Relaxed surfaces of SnPd2Li4Ge (R3m)

Miller indices refer to the conventional cell with roughly a = 4.4 Å, c = 21.4 Å. A slab's termination, or an adsorbate's site, needn't be the most stable one. Unless it was free, the lattice is the bulk crystal's, which may come from another functional.

A (01-12) slab (2 Ge, 8 Li, 4 Pd and 2 Sn atoms), relaxed in RPBE with the first 8 atoms held:
16
Lattice="4.4526 0 0 0 7.7276 0 0 0 20.6816" pbc="T T F"
Pd 0 0.036 9.02
Pd 2.226 3.712 8.953
Li 0 2.547 9.905
Li 2.226 6.396 9.9
Li 2.226 1.153 10.776
Li 0 5.253 10.86
Sn 2.226 3.829 11.721
Ge 0 7.7 11.723
Li 2.226 6.623 7.193
Li 0 2.341 7.262
Sn 0 5.106 8.138
Ge 2.226 1.244 8.302
Pd 2.226 6.508 12.347
Pd 0 2.421 12.404
Li 2.226 1.218 13.413
Li 0 5.169 13.4

A (01-12) slab (2 Ge, 8 Li, 4 Pd and 2 Sn atoms), relaxed in RPBE with the first 8 atoms held:
16
Lattice="4.4526 0 0 0 7.7276 0 0 0 20.6816" pbc="T T F"
Li 2.226 6.623 5.943
Li 0 2.341 6.012
Sn 0 5.106 6.888
Ge 2.226 1.244 7.052
Pd 2.226 3.712 7.703
Pd 0 0.036 7.77
Li 0 2.547 8.655
Li 2.226 6.396 8.65
Li 2.226 1.165 9.665
Li 0 5.235 9.656
Sn 2.226 3.841 10.636
Ge 0 7.681 10.648
Pd 0 2.414 11.21
Pd 2.226 6.509 11.155
Li 0 5.183 12.23
Li 2.226 1.212 12.282

A (01-12) slab (2 Ge, 8 Li, 4 Pd and 2 Sn atoms), relaxed in RPBE with the first 8 atoms held:
16
Lattice="4.4526 0 0 0 7.7276 0 0 0 20.6816" pbc="T T F"
Li 2.226 1.218 6.018
Li 0 5.169 6.031
Pd 0 2.421 7.028
Pd 2.226 6.508 7.085
Sn 2.226 3.829 7.711
Ge 0 7.7 7.709
Li 0 5.253 8.572
Li 2.226 1.153 8.655
Li 0 2.543 9.588
Li 2.226 6.392 9.681
Pd 0 0.029 10.6
Pd 2.226 3.708 10.666
Ge 2.226 1.231 11.179
Sn 0 5.107 11.358
Li 0 2.351 12.248
Li 2.226 6.613 12.351

A (01-12) slab with H added as an adsorbate (4 Ge, 1 H, 16 Li, 8 Pd and 4 Sn atoms), relaxed in RPBE with the first 16 atoms held:
33
Lattice="-8.9053 0 0 -4.4526 -7.7276 0 0 0 20.6816" pbc="T T F"
Li -6.679 -1.104 5.943
Li -2.226 -1.104 5.943
Li -8.905 -5.386 6.012
Li -4.453 -5.386 6.012
Sn -8.905 -2.621 6.888
Sn -4.453 -2.621 6.888
Ge -11.132 -6.483 7.052
Ge -6.679 -6.483 7.052
Pd -11.132 -4.016 7.703
Pd -6.679 -4.016 7.703
Pd -8.905 -7.692 7.77
Pd -4.453 -7.692 7.77
Li -8.905 -5.181 8.655
Li -4.453 -5.181 8.655
Li -6.679 -1.332 8.65
Li -2.226 -1.332 8.65
Li -11.135 -6.545 9.635
Li -6.684 -6.295 9.784
Li -8.591 -2.743 9.829
Li -4.767 -2.739 9.829
Ge -8.915 -0.057 10.419
Ge -4.454 -0.057 10.427
Sn -2.231 -3.858 10.517
Pd -8.881 -5.305 11.229
Pd -4.486 -5.307 11.228
Pd -6.686 -1.243 11.194
Pd -2.24 -1.183 11.261
Sn -6.682 -3.859 11.967
Li -11.133 -6.491 12.209
Li -9.186 -2.285 12.505
Li -4.202 -2.292 12.509
Li -6.663 -6.762 12.587
H -2.172 -1.18 13.003

A (01-12) slab with H added as an adsorbate (4 Ge, 1 H, 16 Li, 8 Pd and 4 Sn atoms), relaxed in RPBE with the first 16 atoms held:
33
Lattice="-8.9053 0 0 -4.4526 -7.7276 0 0 0 20.6816" pbc="T T F"
Li -6.679 -1.104 5.943
Li -2.226 -1.104 5.943
Li -8.905 -5.386 6.012
Li -4.453 -5.386 6.012
Sn -8.905 -2.621 6.888
Sn -4.453 -2.621 6.888
Ge -11.132 -6.483 7.052
Ge -6.679 -6.483 7.052
Pd -11.132 -4.016 7.703
Pd -6.679 -4.016 7.703
Pd -8.905 -7.692 7.77
Pd -4.453 -7.692 7.77
Li -8.905 -5.181 8.655
Li -4.453 -5.181 8.655
Li -6.679 -1.332 8.65
Li -2.226 -1.332 8.65
Li -8.905 -2.537 9.636
Li -10.903 -6.663 9.778
Li -6.907 -6.663 9.778
Li -4.453 -2.002 9.84
Sn -6.653 -3.878 10.55
Sn -2.253 -3.878 10.55
Ge -8.905 -0.091 10.506
Pd -4.453 -5.371 11.181
Pd -8.905 -5.287 11.275
Pd -6.687 -1.216 11.251
Pd -2.218 -1.216 11.251
Ge -4.453 -0.066 11.885
Li -8.905 -2.573 12.17
Li -4.453 -2.77 12.35
Li -11.227 -6.429 12.412
Li -6.584 -6.429 12.412
H -4.453 -0.095 13.513

A (01-12) slab (4 Ge, 16 Li, 8 Pd and 4 Sn atoms), relaxed in RPBE with the first 16 atoms held:
32
Lattice="-8.9053 0 0 -4.4526 -7.7276 0 0 0 20.6816" pbc="T T F"
Li -6.679 -1.104 5.943
Li -2.226 -1.104 5.943
Li -8.905 -5.386 6.012
Li -4.453 -5.386 6.012
Sn -8.905 -2.621 6.888
Sn -4.453 -2.621 6.888
Ge -11.132 -6.483 7.052
Ge -6.679 -6.483 7.052
Pd -11.132 -4.016 7.703
Pd -6.679 -4.016 7.703
Pd -8.905 -7.692 7.77
Pd -4.453 -7.692 7.77
Li -8.905 -5.181 8.655
Li -4.453 -5.181 8.655
Li -6.679 -1.332 8.65
Li -2.226 -1.332 8.65
Li -11.131 -6.546 9.65
Li -6.679 -6.25 9.751
Li -8.556 -2.761 9.782
Li -4.801 -2.76 9.782
Ge -8.876 -0.039 10.489
Ge -4.482 -0.039 10.49
Sn -11.131 -3.892 10.554
Pd -2.226 -1.182 11.06
Pd -6.678 -1.249 11.224
Pd -8.875 -5.292 11.261
Pd -4.481 -5.292 11.261
Sn -6.678 -3.863 11.99
Li -11.131 -6.497 12.254
Li -9.087 -2.389 12.333
Li -4.271 -2.389 12.332
Li -6.678 -6.678 12.391
